Relaxed surfaces of TiV2C2 (Immm)

Miller indices refer to the conventional cell with roughly a = 3.0 Å, b = 4.0 Å, c = 9.1 Å. A slab's termination, or an adsorbate's site, needn't be the most stable one. Unless it was free, the lattice is the bulk crystal's, which may come from another functional.

A (103) slab (12 C, 6 Ti and 12 V atoms), relaxed in PBEsol:
30
Lattice="3.9916 0 0 -1.9958 6.3799 0 0 0 25.6125" pbc="T T F"
C 0 0.011 7.383
C 1.996 2.18 7.394
V 1.996 0.219 7.648
V 0 1.98 7.591
Ti 1.996 4.269 7.597
V 1.996 6.362 9.476
C 1.996 0.089 9.642
Ti 1.996 2.197 9.644
C 1.996 4.329 9.618
V 0 4.479 9.731
V 1.996 4.25 11.594
Ti 1.996 0.126 11.746
C 1.996 2.247 11.746
C 0 4.392 11.749
V 0 2.401 11.884
V 1.996 2.158 13.729
C 1.996 0.167 13.864
C 0 2.312 13.866
Ti 0 4.433 13.867
V 0 0.308 14.018
V 1.996 0.079 15.881
C 0 0.23 15.994
Ti 0 2.362 15.969
C 0 4.469 15.97
V 1.996 4.576 16.137
Ti 0 0.29 18.016
V 1.996 2.579 18.022
V 0 4.34 17.965
C 0 2.378 18.218
C 1.996 4.547 18.23

A (010) slab (12 C, 6 Ti and 12 V atoms), relaxed in PBEsol:
30
Lattice="2.9765 0 0 0 9.1146 0 0 0 24.6789" pbc="T T F"
C 1.488 1.55 7.251
C 1.488 7.565 7.251
V 0 2.804 7.438
V 0 6.311 7.438
Ti 0 0 7.545
C 0 3.03 9.343
C 0 6.084 9.343
V 1.488 1.671 9.365
Ti 1.488 4.557 9.406
V 1.488 7.444 9.365
Ti 0 0 11.346
V 0 2.838 11.333
V 0 6.276 11.333
C 1.488 1.506 11.352
C 1.488 7.609 11.352
V 1.488 1.719 13.346
C 0 3.051 13.327
Ti 1.488 4.557 13.333
C 0 6.063 13.327
V 1.488 7.395 13.346
Ti 0 0 15.273
C 1.488 1.527 15.336
V 0 2.886 15.313
V 0 6.228 15.313
C 1.488 7.587 15.336
Ti 1.488 4.557 17.134
V 1.488 1.754 17.241
V 1.488 7.361 17.241
C 0 3.008 17.428
C 0 6.107 17.428

A (011) slab (8 C, 4 Ti and 8 V atoms), relaxed in PBEsol:
20
Lattice="2.9765 0 0 1.4882 4.9751 0 0 0 27.9451" pbc="T T F"
V 2.976 4.19 7.47
C 1.488 2.973 7.756
Ti 2.976 1.701 8.607
C 1.488 0.226 9.089
V 1.488 3.959 9.659
V 1.488 0.831 10.998
C 1.488 4.581 11.54
Ti 2.976 3.186 12.135
C 1.488 1.816 12.754
V 2.976 0.596 13.28
V 1.488 2.435 14.665
C 2.976 1.215 15.191
Ti 2.976 4.82 15.81
C 1.488 3.425 16.405
V 2.976 2.2 16.947
V 1.488 4.047 18.286
C 2.976 2.805 18.856
Ti 1.488 1.33 19.339
C 2.976 0.057 20.189
V 2.976 3.816 20.475

A (001) slab (12 C, 6 Ti and 12 V atoms), relaxed in PBEsol:
30
Lattice="3.9916 0 0 0 5.9529 0 0 0 28.3719" pbc="T T F"
Ti 0 0 7.518
C 0 1.5 8.784
C 0 4.452 8.784
V 1.996 1.428 9.101
V 1.996 4.524 9.102
V 0 2.976 10.11
V 0 0 10.268
C 1.996 0 10.444
C 1.996 2.976 10.37
Ti 1.996 1.499 11.905
Ti 1.996 4.454 11.907
C 1.996 0 13.414
C 1.996 2.977 13.417
V 0 0 13.624
V 0 2.977 13.629
V 1.996 1.488 14.743
V 1.996 4.465 14.748
C 0 1.488 14.955
C 0 4.465 14.958
Ti 0 0.011 16.465
Ti 0 2.966 16.467
C 0 4.465 17.928
C 0 1.488 18.001
V 1.996 4.465 18.104
V 1.996 1.489 18.261
V 0 3.036 19.271
V 0 5.894 19.27
C 1.996 0.013 19.588
C 1.996 2.964 19.588
Ti 1.996 4.465 20.854
